Relaxed surfaces of CoSb2 (P21/c)

Miller indices refer to the conventional cell with roughly a = 6.5 Å, b = 6.4 Å, c = 6.5 Å, beta = 117.7°. A slab's termination, or an adsorbate's site, needn't be the most stable one. Unless it was free, the lattice is the bulk crystal's, which may come from another functional.

A (100) slab (8 Co and 16 Sb atoms), relaxed in RPBE:
24
Lattice="6.4637 0 0 0 6.6232 0 0 0 24.2898" pbc="T T F"
Sb 4.201 1.505 7.289
Sb 5.494 4.817 7.289
Co 6.396 2.557 7.994
Co 3.3 5.869 7.994
Sb 0.952 0.258 8.201
Sb 2.28 3.569 8.201
Sb 4.189 0.062 10.15
Sb 5.506 3.373 10.15
Co 0.03 1.049 10.549
Co 3.202 4.361 10.549
Sb 2.325 2.023 11.279
Sb 0.907 5.335 11.279
Sb 5.557 1.288 13.011
Sb 4.139 4.6 13.011
Co 3.261 2.262 13.741
Co 6.434 5.574 13.741
Sb 0.958 3.25 14.139
Sb 2.274 6.561 14.139
Sb 4.184 3.054 16.089
Sb 5.512 6.366 16.089
Co 3.164 0.754 16.296
Co 0.068 4.066 16.296
Sb 0.969 1.806 17.001
Sb 2.263 5.118 17.001

A (100) slab with H added as an adsorbate (8 Co, 1 H and 16 Sb atoms), relaxed in RPBE with the first 12 atoms held:
25
Lattice="6.4637 0 0 0 6.6232 0 0 0 24.2898" pbc="T T F"
Sb 4.201 1.505 6.039
Sb 5.494 4.817 6.039
Co 6.396 2.557 6.744
Co 3.3 5.869 6.744
Sb 0.952 0.258 6.951
Sb 2.28 3.569 6.951
Sb 4.189 0.062 8.9
Sb 5.506 3.373 8.9
Co 0.03 1.049 9.299
Co 3.202 4.361 9.299
Sb 2.325 2.023 10.029
Sb 0.907 5.335 10.029
Sb 5.553 1.291 11.754
Sb 4.135 4.601 11.765
Co 3.256 2.261 12.483
Co 6.438 5.569 12.49
Sb 0.95 3.241 12.895
Sb 2.277 6.565 12.906
Sb 4.17 3.117 14.81
Sb 5.525 6.423 14.804
Co 0.054 4.109 15.032
Co 3.203 0.851 15.116
Sb 2.231 5.156 15.72
Sb 0.93 1.847 15.779
H 3.707 1.116 16.506

A (100) slab with H added as an adsorbate (8 Co, 1 H and 16 Sb atoms), relaxed in RPBE with the first 12 atoms held:
25
Lattice="6.4637 0 0 0 6.6232 0 0 0 24.2898" pbc="T T F"
Sb 4.201 1.505 6.039
Sb 5.494 4.817 6.039
Co 6.396 2.557 6.744
Co 3.3 5.869 6.744
Sb 0.952 0.258 6.951
Sb 2.28 3.569 6.951
Sb 4.189 0.062 8.9
Sb 5.506 3.373 8.9
Co 0.03 1.049 9.299
Co 3.202 4.361 9.299
Sb 2.325 2.023 10.029
Sb 0.907 5.335 10.029
Sb 5.547 1.277 11.776
Sb 4.124 4.57 11.764
Co 3.243 2.234 12.506
Co 6.428 5.558 12.475
Sb 0.953 3.262 12.871
Sb 2.274 6.534 12.885
Sb 5.477 6.268 14.82
Sb 4.161 2.954 14.904
Co 3.151 0.637 15.079
Co 0.045 3.965 15.055
Sb 0.922 1.661 15.822
Sb 2.227 5.007 15.759
H 0.55 1.511 17.515

A (100) slab with S added as an adsorbate (8 Co, 1 S and 16 Sb atoms), relaxed in RPBE with the first 12 atoms held:
25
Lattice="6.4637 0 0 0 6.6232 0 0 0 24.2898" pbc="T T F"
Sb 4.201 1.505 6.039
Sb 5.494 4.817 6.039
Co 6.396 2.557 6.744
Co 3.3 5.869 6.744
Sb 0.952 0.258 6.951
Sb 2.28 3.569 6.951
Sb 4.189 0.062 8.9
Sb 5.506 3.373 8.9
Co 0.03 1.049 9.299
Co 3.202 4.361 9.299
Sb 2.325 2.023 10.029
Sb 0.907 5.335 10.029
Sb 5.565 1.288 11.762
Sb 4.136 4.592 11.764
Co 3.263 2.251 12.485
Co 6.436 5.576 12.545
Sb 0.962 3.248 12.889
Sb 2.289 6.563 12.883
Sb 4.201 2.948 14.823
Sb 5.408 6.272 14.812
Co 3.157 0.705 15.086
Co 0.064 4.05 15.077
Sb 0.967 1.68 15.775
Sb 2.356 5.015 15.803
S 0.584 3.689 17.253

A (100) slab with S added as an adsorbate (8 Co, 1 S and 16 Sb atoms), relaxed in RPBE with the first 12 atoms held:
25
Lattice="6.4637 0 0 0 6.6232 0 0 0 24.2898" pbc="T T F"
Sb 4.201 1.505 6.039
Sb 5.494 4.817 6.039
Co 6.396 2.557 6.744
Co 3.3 5.869 6.744
Sb 0.952 0.258 6.951
Sb 2.28 3.569 6.951
Sb 4.189 0.062 8.9
Sb 5.506 3.373 8.9
Co 0.03 1.049 9.299
Co 3.202 4.361 9.299
Sb 2.325 2.023 10.029
Sb 0.907 5.335 10.029
Sb 5.571 1.305 11.757
Sb 4.134 4.581 11.762
Co 6.431 5.561 12.446
Co 3.251 2.251 12.512
Sb 2.258 6.528 12.916
Sb 0.946 3.277 12.958
Sb 5.516 6.376 14.746
Sb 4.214 2.916 14.8
Co 3.172 0.656 15.053
Co 0.033 3.98 15.229
Sb 1.021 1.695 15.76
Sb 2.502 5.116 16.169
S 0.133 5.209 17.052
